Relaxed structures from a DFT study of these cases:
- bis(ethylcyclopentadienyl)ruthenium adsorbed on a full inhibitor layer of butanal (bound by butanal → C4H7O* + ½ H2; 6.1 per nm²) on bare Co(0001)
- the reaction Ru(EtCp)2 → C14H17Ru* + H* (by C-H scission; Ru(EtCp)2 = bis(ethylcyclopentadienyl)ruthenium) at a full inhibitor layer of butanal (bound by butanal → C4H7O* + ½ H2; 6.1 per nm²) on bare Co(0001)
- the reaction Ru(EtCp)2 → Ru(EtCp)* + EtCp* (Ru(EtCp)2 = bis(ethylcyclopentadienyl)ruthenium) at a full inhibitor layer of butanal (bound by butanal → C4H7O* + ½ H2; 6.1 per nm²) on bare Co(0001)
- the reaction [C4H7O]* + Ru(EtCp)2 → EtCp* + [C4H7O]Ru(EtCp)* (Ru(EtCp)2 = bis(ethylcyclopentadienyl)ruthenium) at a full inhibitor layer of butanal (bound by butanal → C4H7O* + ½ H2; 6.1 per nm²) on bare Co(0001)
- bis(ethylcyclopentadienyl)ruthenium adsorbed on a full inhibitor layer of butanal (bound by butanal → C4H7O* + ½ H2; 6.1 per nm²), less one molecule per cell, on bare Co(0001)
- the reaction Ru(EtCp)2 → C14H17Ru* + H* (by C-H scission; Ru(EtCp)2 = bis(ethylcyclopentadienyl)ruthenium) at a full inhibitor layer of butanal (bound by butanal → C4H7O* + ½ H2; 6.1 per nm²), less one molecule per cell, on bare Co(0001)
- the reaction [C4H7O]* + Ru(EtCp)2 → EtCp* + [C4H7O]Ru(EtCp)* (Ru(EtCp)2 = bis(ethylcyclopentadienyl)ruthenium) at a full inhibitor layer of butanal (bound by butanal → C4H7O* + ½ H2; 6.1 per nm²), less one molecule per cell, on bare Co(0001)
- the reaction Ru(EtCp)2 → Ru(EtCp)* + EtCp* (Ru(EtCp)2 = bis(ethylcyclopentadienyl)ruthenium) at a full inhibitor layer of butanal (bound by butanal → C4H7O* + ½ H2; 6.1 per nm²), less one molecule per cell, on bare Co(0001)

They can include metastable forms and reference structures, such as a clean host or a free molecule. Learned potentials proposed many of the starting structures, and made any amorphous part.

A slab (C46Co112H74O8Ru, net moment 198 μB), relaxed in r2SCAN+rVV10 with the first 56 atoms held:
241
Lattice="13.0347 0 0 -6.5174 11.2884 0 0 0 30" pbc="T T F"
Co 3.724 0.537 6
Co 10.242 0.537 6
Co -0.466 1.344 6
Co 6.052 1.344 6
Co 1.862 2.15 6
Co 8.38 2.15 6
Co 4.19 2.957 6
Co 10.707 2.957 6
Co 0 3.763 6
Co 6.517 3.763 6
Co 2.328 4.569 6
Co 8.845 4.569 6
Co -1.862 5.375 6
Co 4.655 5.375 6
Co 0.465 6.182 6
Co 6.983 6.182 6
Co -3.724 6.988 6
Co 2.793 6.988 6
Co -1.397 7.794 6
Co 5.121 7.794 6
Co 0.931 8.601 6
Co 7.448 8.601 6
Co -3.259 9.407 6
Co 3.259 9.407 6
Co -0.931 10.213 6
Co 5.586 10.213 6
Co -5.121 11.02 6
Co 1.397 11.02 6
Co 5.121 0.269 8.001
Co 11.638 0.269 8.001
Co 0.931 1.075 8.001
Co 7.448 1.075 8.001
Co 3.259 1.881 8.001
Co 9.776 1.881 8.001
Co -0.931 2.688 8.001
Co 5.586 2.688 8.001
Co 1.397 3.494 8.001
Co 7.914 3.494 8.001
Co 3.724 4.3 8.001
Co 10.242 4.3 8.001
Co -0.465 5.107 8.001
Co 6.052 5.107 8.001
Co 1.862 5.913 8.001
Co 8.38 5.913 8.001
Co -2.328 6.719 8.001
Co 4.19 6.719 8.001
Co 0 7.526 8.001
Co 6.517 7.526 8.001
Co -4.19 8.332 8.001
Co 2.328 8.332 8.001
Co -1.862 9.138 8.001
Co 4.655 9.138 8.001
Co 0.466 9.945 8.001
Co 6.983 9.945 8.001
Co -3.724 10.751 8.001
Co 2.793 10.751 8.001
Co 8.384 2.153 10.041
Co -0.01 3.767 10.013
Co 2.34 4.576 10.023
Co -1.858 5.361 10.042
Co 6.975 6.173 10.046
Co -1.386 7.785 10.041
Co -3.258 9.4 10.03
Co 5.577 10.209 10.024
Co -5.114 11.032 10.038
Co 3.748 0.539 10.067
Co 10.259 0.542 10.052
Co -0.445 1.354 10.07
Co 6.059 1.351 10.079
Co 1.874 2.153 10.064
Co 4.204 2.948 10.054
Co 10.718 2.968 10.078
Co 6.522 3.763 10.076
Co 8.848 4.577 10.084
Co 4.663 5.388 10.074
Co 0.452 6.178 10.073
Co -3.728 7.004 10.072
Co 2.805 7.006 10.058
Co 5.136 7.809 10.084
Co 0.934 8.591 10.078
Co 7.462 8.604 10.084
Co 3.272 9.404 10.091
Co -0.914 10.218 10.071
Co 1.405 11.015 10.058
Co 3.712 4.293 11.942
Co 1.848 5.926 11.912
Co -2.329 6.714 11.942
Co -1.871 9.094 11.935
Co -3.718 10.706 11.921
Co 11.708 0.25 12.037
Co 0.969 1.036 12.044
Co 7.442 1.04 12.008
Co 3.265 1.842 12.031
Co 9.764 1.883 11.971
Co -0.915 2.661 12.047
Co 5.581 2.677 12.043
Co 7.936 3.444 12.024
Co 1.386 3.532 11.955
Co -0.47 5.064 12.046
Co 8.386 5.909 12.005
Co 6.55 7.472 12.025
Co 6.947 9.973 11.987
Co 2.799 10.742 11.985
Co 5.108 0.257 12.062
Co 10.266 4.295 12.083
Co 6.051 5.075 12.075
Co 4.243 6.694 12.058
Co -0.017 7.516 12.058
Co -4.197 8.332 12.094
Co 2.329 8.355 12.08
Co 4.667 9.112 12.078
Co 0.5 9.927 12.057
C 6.882 0.289 13.625
O 10.482 0.934 13.627
C 11.506 1.764 13.59
C 2.066 2.931 13.575
C 9.125 5.211 13.607
C 3.781 8.508 13.637
C 7.444 9.336 13.648
O 2.081 1.633 13.722
O 3.213 7.319 13.719
O 9.002 3.917 13.763
C 5.752 4.404 13.801
C -0.041 6.848 13.803
O 7.52 8.046 13.774
O -0.573 10.685 13.75
O 5.494 3.193 14.03
O -0.268 5.626 14.02
H -2.834 6.82 14.498
H 3.013 4.568 14.552
H -2.867 9.174 14.629
H 7.851 1.824 14.737
H 6.466 6.19 14.728
H 0.8 8.588 14.706
H -5.189 11.157 14.681
C 2.32 3.755 14.809
C 9.535 6.009 14.823
H 4.383 10.193 14.802
C 7.525 0.791 14.895
C -0.958 2.127 14.94
H -0.678 3.186 14.916
C -5.47 10.133 14.923
H 8.457 0.219 15.01
H -0.011 1.583 15.043
H 1.374 4.277 15.011
C 5.877 5.312 15.001
C 0.209 7.722 15.015
C 3.878 9.238 14.957
H 4.862 5.69 15.191
H 8.631 6.536 15.156
H -0.772 8.133 15.291
H 2.849 9.473 15.269
H 6.537 10.179 15.311
H -2.819 10.76 15.39
H -1.953 4.771 15.638
C -3.072 9.71 15.564
H 5.544 8.102 15.713
H 3.768 2.547 15.83
H 1.839 6.646 15.887
H 5.764 1.271 16.012
H 10.215 2.345 15.99
C 2.791 2.992 16.041
H 7.403 4.177 15.981
C -2.88 5.237 15.98
C -4.526 9.563 15.978
C 6.666 0.666 16.147
H 10.927 0.756 16.136
C 11.166 1.823 16.124
C 4.557 8.423 16.058
H 2.11 2.158 16.238
C 6.44 4.627 16.242
C 0.851 7.001 16.194
H 3.977 7.513 16.234
H -4.772 8.514 16.171
H 9.487 4.427 16.284
H -2.398 9.33 16.334
H -0.188 10.92 16.26
H 0.264 6.113 16.444
H 5.788 3.799 16.537
H -1.94 6.973 16.883
H -4.692 10.104 16.914
H 3.527 4.756 17.077
H 7.211 6.469 17.091
C -2.601 6.152 17.166
H 1.497 8.835 17.161
H 5.335 10.085 17.225
H 7.774 2.151 17.28
C 2.859 3.908 17.257
C 7.437 1.116 17.383
C -1.212 2.224 17.437
H -0.964 3.29 17.444
C 6.606 5.609 17.393
C 0.967 7.91 17.409
C 4.69 9.211 17.354
H 8.328 0.497 17.532
H 1.872 4.315 17.494
H -0.281 1.669 17.591
H -3.523 6.596 17.55
H 5.638 5.994 17.723
H 3.718 9.57 17.703
H -0.022 8.191 17.782
H 4.464 1.36 17.932
H -2.125 5.608 17.986
H 3.225 3.382 18.142
H 5.122 8.594 18.144
H 1.507 7.425 18.226
H 6.829 1.051 18.289
H 11.17 2.026 18.29
H 7.091 5.142 18.253
C 3.97 0.537 18.424
H -0.961 10.246 18.486
C -1.971 10.551 18.714
H 1.92 1.343 18.837
C 2.624 0.525 18.899
H 6.915 9.81 19.135
H 5.278 3.216 19.422
C -2.968 9.751 19.353
C -4.164 10.53 19.478
H -2.835 8.736 19.695
H 5.12 4.885 19.984
C -5.494 10.081 19.994
C 5.31 3.86 20.304
H 8.004 8.012 20.463
H -5.99 10.93 20.472
Ru 3.971 0.218 20.58
H 6.324 3.822 20.707
H 3.273 3.573 20.953
C 7.605 8.901 20.954
H 6.53 1.446 21.246
C 4.285 3.419 21.34
H 6.611 8.653 21.329
C 5.588 1.167 21.694
C 4.42 1.992 21.773
H -4.787 9.132 21.806
H 4.371 4.061 22.226
C -1.226 11.189 22.285
C 3.404 1.221 22.426
H -0.55 10.352 22.366
H 2.4 1.561 22.635
C -2.578 11.225 22.742
H -3.102 10.421 23.237

A slab (C32Co112H56O8, net moment 198.1 μB), relaxed in r2SCAN+rVV10 with the first 56 atoms held:
208
Lattice="13.0347 0 0 -6.5174 11.2884 0 0 0 25" pbc="T T F"
Co 3.724 0.537 6
Co 10.242 0.537 6
Co -0.466 1.344 6
Co 6.052 1.344 6
Co 1.862 2.15 6
Co 8.38 2.15 6
Co 4.19 2.957 6
Co 10.707 2.957 6
Co 0 3.763 6
Co 6.517 3.763 6
Co 2.328 4.569 6
Co 8.845 4.569 6
Co -1.862 5.375 6
Co 4.655 5.375 6
Co 0.465 6.182 6
Co 6.983 6.182 6
Co -3.724 6.988 6
Co 2.793 6.988 6
Co -1.397 7.794 6
Co 5.121 7.794 6
Co 0.931 8.601 6
Co 7.448 8.601 6
Co -3.259 9.407 6
Co 3.259 9.407 6
Co -0.931 10.213 6
Co 5.586 10.213 6
Co -5.121 11.02 6
Co 1.397 11.02 6
Co 5.121 0.269 8.001
Co 11.638 0.269 8.001
Co 0.931 1.075 8.001
Co 7.448 1.075 8.001
Co 3.259 1.881 8.001
Co 9.776 1.881 8.001
Co -0.931 2.688 8.001
Co 5.586 2.688 8.001
Co 1.397 3.494 8.001
Co 7.914 3.494 8.001
Co 3.724 4.3 8.001
Co 10.242 4.3 8.001
Co -0.465 5.107 8.001
Co 6.052 5.107 8.001
Co 1.862 5.913 8.001
Co 8.38 5.913 8.001
Co -2.328 6.719 8.001
Co 4.19 6.719 8.001
Co 0 7.526 8.001
Co 6.517 7.526 8.001
Co -4.19 8.332 8.001
Co 2.328 8.332 8.001
Co -1.862 9.138 8.001
Co 4.655 9.138 8.001
Co 0.466 9.945 8.001
Co 6.983 9.945 8.001
Co -3.724 10.751 8.001
Co 2.793 10.751 8.001
Co 8.381 2.154 10.043
Co -0.01 3.768 10.018
Co 2.34 4.576 10.022
Co -1.859 5.361 10.043
Co 6.975 6.174 10.045
Co -1.384 7.787 10.045
Co -3.255 9.398 10.034
Co 5.581 10.207 10.02
Co -5.112 11.031 10.035
Co 3.746 0.539 10.066
Co 10.258 0.541 10.053
Co 6.062 1.35 10.077
Co -0.446 1.355 10.068
Co 1.873 2.154 10.063
Co 4.203 2.948 10.055
Co 10.717 2.968 10.077
Co 6.519 3.765 10.072
Co 8.847 4.577 10.083
Co 4.663 5.388 10.073
Co 0.452 6.177 10.072
Co -3.727 7.004 10.071
Co 2.807 7.006 10.06
Co 5.138 7.808 10.082
Co 0.939 8.591 10.078
Co 7.465 8.602 10.085
Co 3.274 9.407 10.097
Co -0.912 10.217 10.068
Co 1.409 11.016 10.067
Co 3.711 4.295 11.941
Co 1.849 5.926 11.911
Co -2.327 6.718 11.94
Co -1.865 9.097 11.947
Co -3.72 10.705 11.922
Co 11.718 0.244 12.029
Co 0.967 1.037 12.036
Co 7.433 1.038 12.019
Co 3.259 1.842 12.031
Co 9.754 1.894 11.969
Co 5.576 2.678 12.033
Co 7.929 3.449 12.023
Co 1.383 3.534 11.957
Co -0.474 5.064 12.049
Co 8.387 5.91 12.003
Co 6.553 7.473 12.027
Co 6.954 9.97 11.987
Co 2.805 10.747 12.011
Co 5.1 0.265 12.054
Co -0.925 2.655 12.052
Co 10.262 4.301 12.081
Co 6.05 5.078 12.073
Co 4.244 6.697 12.059
Co -0.011 7.512 12.058
Co -4.19 8.335 12.106
Co 2.336 8.356 12.081
Co 4.674 9.112 12.075
Co 0.508 9.922 12.055
C 6.827 0.239 13.61
O 10.428 0.876 13.597
C 11.453 1.714 13.564
C 2.034 2.928 13.584
C 9.115 5.203 13.606
C 3.802 8.514 13.642
C 7.476 9.331 13.645
O 2.066 1.63 13.719
O 3.228 7.33 13.727
O -0.626 10.624 13.72
O 8.988 3.909 13.765
C 5.728 4.401 13.792
C -0.034 6.848 13.805
O 7.529 8.04 13.777
O 5.437 3.193 14.007
O -0.275 5.629 14.026
H -2.848 6.813 14.495
H 2.971 4.558 14.578
H 6.472 6.161 14.748
H 0.826 8.585 14.695
H -5.12 11.146 14.677
H 7.746 1.78 14.758
C 2.285 3.737 14.827
C 9.525 5.999 14.822
H -2.829 9.161 14.796
H 4.42 10.198 14.796
C 7.445 0.736 14.895
C -1.027 2.084 14.92
H -0.718 3.135 14.887
C -5.448 10.135 14.918
H 8.39 0.186 15.009
H 1.337 4.249 15.043
C 5.872 5.287 15.007
C 0.23 7.725 15.012
C 3.918 9.244 14.96
H -0.097 1.515 15.051
H 4.862 5.675 15.207
H 8.62 6.52 15.162
H -0.746 8.144 15.293
H 2.894 9.48 15.287
H 6.547 10.226 15.261
H -2.838 10.747 15.545
H -1.964 4.75 15.618
H 5.595 8.106 15.687
C -3.096 9.698 15.712
H 3.735 2.498 15.804
H 10.123 2.353 15.912
H 1.854 6.633 15.879
H 5.669 1.157 16.023
C 2.771 2.957 16.041
H 7.391 4.126 15.967
C -2.883 5.223 15.971
C -4.577 9.546 16.025
C 6.583 0.567 16.14
H 10.811 0.762 16.126
C 11.064 1.825 16.089
C 4.618 8.435 16.053
H 2.078 2.136 16.248
C 6.424 4.565 16.232
C 0.875 7.008 16.193
H -4.835 8.495 16.184
H -0.246 10.811 16.228
H 9.481 4.419 16.284
H 4.039 7.529 16.252
H 5.77 3.728 16.49
H 0.277 6.133 16.462
H -2.471 9.319 16.525
H -1.912 6.946 16.862
H -4.813 10.07 16.958
H 3.55 4.707 17.064
H 1.597 8.828 17.128
C -2.583 6.135 17.153
H 7.197 6.368 17.16
H 5.398 10.128 17.173
H 7.651 2.043 17.321
C 2.889 3.859 17.263
C 4.786 9.237 17.337
C 7.341 0.997 17.389
C 11.689 2.258 17.407
H -1.084 3.32 17.387
C 6.575 5.506 17.418
C 1.024 7.935 17.391
H 8.245 0.396 17.523
H 1.914 4.265 17.546
H -3.497 6.591 17.543
H -0.428 1.699 17.608
H 5.604 5.892 17.741
H 3.82 9.571 17.725
H 0.048 8.272 17.753
H -2.109 5.588 17.971
H 3.291 3.32 18.123
H 5.271 8.641 18.113
H 11.008 2.097 18.245
H 1.537 7.442 18.219
H 6.73 0.886 18.287
H 7.036 5.004 18.272

A slab (C46Co112H74O8Ru, net moment 198 μB), relaxed in r2SCAN+rVV10 with the first 56 atoms held:
241
Lattice="13.0347 0 0 -6.5174 11.2884 0 0 0 30" pbc="T T F"
Co 3.724 0.537 6
Co 10.242 0.537 6
Co -0.466 1.344 6
Co 6.052 1.344 6
Co 1.862 2.15 6
Co 8.38 2.15 6
Co 4.19 2.957 6
Co 10.707 2.957 6
Co 0 3.763 6
Co 6.517 3.763 6
Co 2.328 4.569 6
Co 8.845 4.569 6
Co -1.862 5.375 6
Co 4.655 5.375 6
Co 0.465 6.182 6
Co 6.983 6.182 6
Co -3.724 6.988 6
Co 2.793 6.988 6
Co -1.397 7.794 6
Co 5.121 7.794 6
Co 0.931 8.601 6
Co 7.448 8.601 6
Co -3.259 9.407 6
Co 3.259 9.407 6
Co -0.931 10.213 6
Co 5.586 10.213 6
Co -5.121 11.02 6
Co 1.397 11.02 6
Co 5.121 0.269 8.001
Co 11.638 0.269 8.001
Co 0.931 1.075 8.001
Co 7.448 1.075 8.001
Co 3.259 1.881 8.001
Co 9.776 1.881 8.001
Co -0.931 2.688 8.001
Co 5.586 2.688 8.001
Co 1.397 3.494 8.001
Co 7.914 3.494 8.001
Co 3.724 4.3 8.001
Co 10.242 4.3 8.001
Co -0.465 5.107 8.001
Co 6.052 5.107 8.001
Co 1.862 5.913 8.001
Co 8.38 5.913 8.001
Co -2.328 6.719 8.001
Co 4.19 6.719 8.001
Co 0 7.526 8.001
Co 6.517 7.526 8.001
Co -4.19 8.332 8.001
Co 2.328 8.332 8.001
Co -1.862 9.138 8.001
Co 4.655 9.138 8.001
Co 0.466 9.945 8.001
Co 6.983 9.945 8.001
Co -3.724 10.751 8.001
Co 2.793 10.751 8.001
Co 10.26 0.527 10.031
Co 6.022 1.327 10.045
Co 1.88 2.158 10.044
Co 8.385 2.152 10.008
Co 10.709 2.965 10.046
Co -0.002 3.766 10.041
Co 8.861 4.586 10.046
Co 4.657 5.364 10.03
Co -1.385 7.79 10.022
Co -3.258 9.394 10.022
Co 5.582 10.21 10
Co -5.101 11.033 10.025
Co 3.755 0.528 10.104
Co -0.46 1.34 10.065
Co 4.191 2.962 10.069
Co 6.501 3.75 10.052
Co 2.336 4.597 10.1
Co -1.85 5.397 10.076
Co 0.478 6.214 10.11
Co 6.996 6.174 10.065
Co -3.709 7.008 10.11
Co 2.807 6.987 10.054
Co 5.147 7.792 10.061
Co 0.931 8.607 10.07
Co 7.462 8.598 10.085
Co 3.271 9.409 10.069
Co -0.912 10.248 10.071
Co 1.405 11.016 10.053
Co 7.448 1.099 11.928
Co 9.758 1.87 11.927
Co 7.914 3.502 11.889
Co -1.88 9.148 11.927
Co 6.963 9.98 11.945
Co -3.723 10.711 11.944
Co 11.643 0.224 11.996
Co 0.946 1.068 11.962
Co 3.34 1.814 12.034
Co 5.636 2.627 12.034
Co -0.951 2.655 12.021
Co 1.375 3.494 11.986
Co 10.316 4.27 12.047
Co -0.445 5.07 12.007
Co 6.043 5.066 12.033
Co 8.389 5.905 12.022
Co 4.275 6.644 11.999
Co 2.337 8.331 11.981
Co 4.673 9.088 12.034
Co 0.489 9.971 12.045
Co 2.804 10.737 12.012
Co 3.72 4.217 12.061
Co 1.847 5.897 12.122
Co -2.325 6.7 12.092
Co 6.548 7.479 12.051
Co -0.061 7.572 12.103
Co -4.19 8.348 12.11
Co 5.107 0.231 12.356
H -0.503 8.886 12.951
C 8.297 0.589 13.517
C 2.798 3.426 13.542
O 2.07 2.314 13.589
C -3.155 6.009 13.625
O 3.148 7.241 13.634
C 3.898 8.324 13.56
C 7.538 9.399 13.614
O 9.206 4.879 13.676
C 0.329 6.864 13.729
C -1.002 1.961 13.751
C 6.162 4.393 13.774
O 0.494 5.59 13.806
O 7.524 8.11 13.786
O 1.705 10.6 13.761
O 11.762 0.747 13.965
O 6.066 3.149 13.974
H 9.492 2.208 14.226
C 4.621 0.044 14.389
H -2.418 10.373 14.501
H 3.889 0.827 14.614
C 8.731 1.513 14.623
H -4.645 11.091 14.59
H -0.105 3.653 14.686
H 3.487 5.056 14.715
H 6.926 6.148 14.707
H 4.729 9.906 14.724
H 7.874 2.172 14.809
H 1.015 8.56 14.808
C -5.322 10.262 14.832
C 2.916 4.136 14.859
H -2.43 7.606 14.854
C 4.121 9.013 14.88
C -0.76 2.827 14.959
C 6.365 5.258 14.992
C -3.004 6.683 14.969
C 0.483 7.629 15.023
H 6.739 10.754 14.961
H 1.896 4.455 15.099
H -1.733 3.292 15.162
H 3.13 9.367 15.196
H -0.018 10.618 15.22
H 6.275 1.07 15.342
H 5.365 5.622 15.255
H -4.016 6.985 15.268
H -0.524 7.948 15.319
C 5.767 0.109 15.428
H 5.723 7.816 15.644
H 10.147 0.347 15.731
H -1.429 5.408 15.69
H 4.467 2.968 15.766
H 2.132 6.517 15.768
C 9.211 0.876 15.918
H 0.722 1.642 15.93
H 7.991 4.2 15.878
C 3.472 3.334 16.026
C -2.41 5.752 16.025
C 4.732 8.136 15.97
H 9.987 4.868 16.082
C 1.166 6.855 16.139
H 4.129 7.232 16.094
H -3.881 9.235 16.068
C -4.915 9.583 16.133
C -0.243 2.086 16.183
H 2.849 2.45 16.199
C 7.008 4.564 16.185
H 8.477 0.136 16.252
H 7.499 8.697 16.293
H 12.12 1.257 16.42
H 0.592 5.956 16.376
H 6.428 3.681 16.468
H 9.977 2.782 16.614
C -1.26 11.237 16.838
C 9.396 1.939 16.991
H -1.447 9.03 17.035
H 4.159 5.074 17.126
H 7.694 6.409 17.096
H 1.827 8.654 17.145
H 2.154 0.091 17.207
H 0.541 3.857 17.151
H 5.298 9.856 17.153
H 8.428 2.324 17.316
C 3.517 4.203 17.279
C 4.83 8.881 17.293
C -5.062 10.545 17.301
H -6.069 10.96 17.345
C -0.094 3 17.388
C 7.15 5.503 17.375
C -2.29 6.383 17.405
H -1.477 7.108 17.441
C 1.36 7.695 17.385
H 2.524 4.575 17.535
C -1.617 10.004 17.464
H 5.012 2.036 17.574
C 4.849 0.985 17.734
H -1.062 3.389 17.714
H -3.209 6.897 17.696
H 3.845 9.048 17.729
H 6.174 5.815 17.755
H 9.921 1.553 17.866
H 0.416 7.934 17.875
H 5.428 8.328 18.021
H 3.896 3.661 18.148
H 1.997 7.18 18.109
H 0.359 2.474 18.232
H 7.693 5.028 18.196
H -2.075 5.625 18.161
H -4.861 10.054 18.252
H 2.599 10.851 18.378
C -2.297 10.272 18.691
C 4.178 0.404 18.856
Ru -0.308 11.038 18.92
C 1.877 10.932 19.174
H -2.722 9.535 19.357
H 8.179 1.858 19.475
H 3.719 0.94 19.674
H 1.443 8.795 19.686
C 7.905 0.854 19.755
C 1.264 9.843 19.863
C 6.997 0.505 20.797
C 0.393 10.366 20.87
H 6.452 1.204 21.413
H -0.667 8.608 21.381
H -2.294 10.536 21.616
C -0.381 9.55 21.857
C -1.614 10.247 22.419
H 0.288 9.28 22.685
H -1.343 11.15 22.969
H -2.151 9.592 23.106

A slab (C46Co112H74O8Ru, net moment 197.9 μB), relaxed in r2SCAN+rVV10 with the first 56 atoms held:
241
Lattice="13.0347 0 0 -6.5174 11.2884 0 0 0 30" pbc="T T F"
Co 3.724 0.537 6
Co 10.242 0.537 6
Co -0.466 1.344 6
Co 6.052 1.344 6
Co 1.862 2.15 6
Co 8.38 2.15 6
Co 4.19 2.957 6
Co 10.707 2.957 6
Co 0 3.763 6
Co 6.517 3.763 6
Co 2.328 4.569 6
Co 8.845 4.569 6
Co -1.862 5.375 6
Co 4.655 5.375 6
Co 0.465 6.182 6
Co 6.983 6.182 6
Co -3.724 6.988 6
Co 2.793 6.988 6
Co -1.397 7.794 6
Co 5.121 7.794 6
Co 0.931 8.601 6
Co 7.448 8.601 6
Co -3.259 9.407 6
Co 3.259 9.407 6
Co -0.931 10.213 6
Co 5.586 10.213 6
Co -5.121 11.02 6
Co 1.397 11.02 6
Co 5.121 0.269 8.001
Co 11.638 0.269 8.001
Co 0.931 1.075 8.001
Co 7.448 1.075 8.001
Co 3.259 1.881 8.001
Co 9.776 1.881 8.001
Co -0.931 2.688 8.001
Co 5.586 2.688 8.001
Co 1.397 3.494 8.001
Co 7.914 3.494 8.001
Co 3.724 4.3 8.001
Co 10.242 4.3 8.001
Co -0.465 5.107 8.001
Co 6.052 5.107 8.001
Co 1.862 5.913 8.001
Co 8.38 5.913 8.001
Co -2.328 6.719 8.001
Co 4.19 6.719 8.001
Co 0 7.526 8.001
Co 6.517 7.526 8.001
Co -4.19 8.332 8.001
Co 2.328 8.332 8.001
Co -1.862 9.138 8.001
Co 4.655 9.138 8.001
Co 0.466 9.945 8.001
Co 6.983 9.945 8.001
Co -3.724 10.751 8.001
Co 2.793 10.751 8.001
Co 6.028 1.34 10.02
Co 1.875 2.157 10.049
Co 8.397 2.155 10.002
Co 0.006 3.76 10.05
Co 8.864 4.586 10.044
Co 4.664 5.376 10.024
Co 2.811 6.974 10.031
Co -1.39 7.798 10.045
Co 5.589 10.205 10.029
Co -5.094 11.016 10.039
Co 3.726 0.54 10.084
Co 10.257 0.52 10.052
Co -0.468 1.331 10.059
Co 4.201 2.963 10.08
Co 10.721 2.962 10.053
Co 6.507 3.755 10.055
Co 2.343 4.584 10.088
Co -1.852 5.4 10.077
Co 0.471 6.204 10.093
Co 6.993 6.182 10.06
Co -3.71 7.007 10.101
Co 5.13 7.803 10.082
Co 0.938 8.606 10.071
Co 7.456 8.611 10.08
Co -3.243 9.402 10.08
Co 3.276 9.415 10.076
Co -0.908 10.218 10.081
Co 1.405 11.01 10.059
Co 0.931 1.056 11.926
Co 7.441 1.119 11.901
Co 9.759 1.871 11.926
Co 7.918 3.501 11.892
Co 2.353 8.296 11.929
Co 11.617 0.231 12.027
Co 3.323 1.871 12.034
Co -0.935 2.644 12.037
Co 5.628 2.652 12.049
Co 1.401 3.483 11.997
Co 10.317 4.265 12.036
Co -0.458 5.039 12.002
Co 6.054 5.077 12.014
Co 8.403 5.897 12.013
Co 4.202 6.664 11.996
Co 6.535 7.471 12.015
Co -1.85 9.168 12.049
Co 6.974 9.989 11.992
Co -3.701 10.744 12.021
Co 5.111 0.231 12.054
Co 3.725 4.271 12.062
Co 1.838 5.928 12.062
Co -2.327 6.711 12.108
Co 0.001 7.577 12.086
Co -4.217 8.325 12.052
Co 4.662 9.125 12.084
Co 0.503 9.942 12.053
Co 2.787 10.734 12.066
H -1.315 7.813 13.042
C 8.18 0.607 13.528
C 2.935 3.539 13.62
C 0.729 6.799 13.64
O 2.198 2.448 13.655
O 9.237 4.858 13.665
O 0.517 5.508 13.696
C -3.132 5.993 13.656
C 7.371 9.353 13.683
C -0.977 1.979 13.787
C 6.175 4.463 13.783
O 7.482 8.064 13.755
C 4.262 8.426 13.792
O 1.525 10.617 13.779
C -2.199 10.72 13.816
O 4.203 7.172 13.948
O 11.688 0.788 13.991
O 6.011 3.231 13.998
H -3.289 10.795 14.014
H -1.966 9.666 14.078
H 9.293 2.264 14.268
H 6.07 0.403 14.699
C 8.556 1.537 14.651
H 4.595 1.326 14.84
H 7.662 2.15 14.831
H 0.166 3.49 14.774
H 7.338 5.921 14.78
C 5.004 0.319 14.9
H 3.935 4.914 14.93
H 1.077 8.483 14.908
H 2.986 9.581 14.934
H -4.96 10.96 14.902
C -0.639 2.793 15.011
C 3.1 4.217 14.959
H 2.2 4.841 15.045
C 6.436 5.342 14.982
H 5.64 6.095 15.006
C -3.029 6.637 15.021
H -2.224 7.374 15.023
C 1.162 7.396 14.957
C 4.026 9.247 15.03
C -5.628 10.097 14.992
H 4.602 10.169 14.966
H -3.957 7.211 15.135
H 2.229 7.163 15.053
H 6.42 10.564 15.075
H -1.521 3.429 15.161
H 9.902 0.284 15.734
C 9.049 0.923 15.949
H -2.001 5.047 16.035
H 0.376 5.719 16.043
H 0.61 1.442 16.101
H 2.312 2.6 16.113
H 4.06 2.681 16.149
H 9.29 4.935 16.094
H -0.624 7.148 16.123
H 7.258 8.273 16.104
C 3.154 3.291 16.171
C -2.912 5.635 16.168
C 0.411 6.806 16.155
C -5.324 9.26 16.229
C -0.328 1.981 16.263
H 7.433 3.975 16.291
C 6.542 4.608 16.309
H 3.721 7.56 16.331
H -4.246 9.094 16.306
C -1.713 11.006 16.258
H 8.265 0.292 16.381
H 11.945 1.212 16.405
H 5.698 3.925 16.42
C 4.217 8.533 16.363
H 0.013 9.611 16.355
H 10.149 2.708 16.451
H 5.274 8.312 16.519
C -0.912 9.951 16.794
C 9.471 2.005 16.931
H 2.891 0.595 16.995
C -2.837 11.159 17.128
H 8.623 2.578 17.296
H 0.509 3.652 17.361
H 7.438 6.269 17.375
H 2.6 9.54 17.396
H 6.115 10.094 17.422
C -0.223 2.857 17.502
C 3.096 4.07 17.476
H 2.254 4.763 17.482
C 6.6 5.578 17.48
H 5.689 6.181 17.532
C -2.885 6.275 17.549
C 1.014 7.156 17.508
C 3.667 9.351 17.525
C 7.182 9.901 17.504
H 4.003 4.658 17.637
H 2.065 6.872 17.565
H 4.151 10.328 17.598
H -1.179 3.331 17.735
H -1.925 6.749 17.745
H -3.65 7.047 17.655
H 0.955 8.223 17.723
H -5.372 10.856 17.714
H 9.99 1.59 17.798
H 6.816 2.743 18.039
C -1.56 9.42 17.953
C -2.759 10.17 18.161
H 2.972 3.396 18.324
H -3.052 5.525 18.326
H 0.488 6.628 18.309
Ru 5.442 0.179 18.372
H 0.082 2.276 18.377
H 6.714 5.06 18.436
H 7.336 9.25 18.369
H 3.808 8.836 18.478
H -1.201 8.619 18.579
H 8.305 0.593 18.786
C 6.562 2.01 18.784
H -3.467 10.02 18.961
C 7.343 0.878 19.177
H 4.575 2.74 19.51
C 5.364 2.006 19.56
C 6.62 0.183 20.192
C 5.387 0.872 20.431
H 0.419 10.564 20.687
H 3.375 0.837 21.108
C 4.363 0.526 21.462
H -2.193 10.728 21.587
H 4.685 2.278 22.705
C 4.664 1.191 22.807
H 5.638 0.876 23.185
H 3.91 0.933 23.552
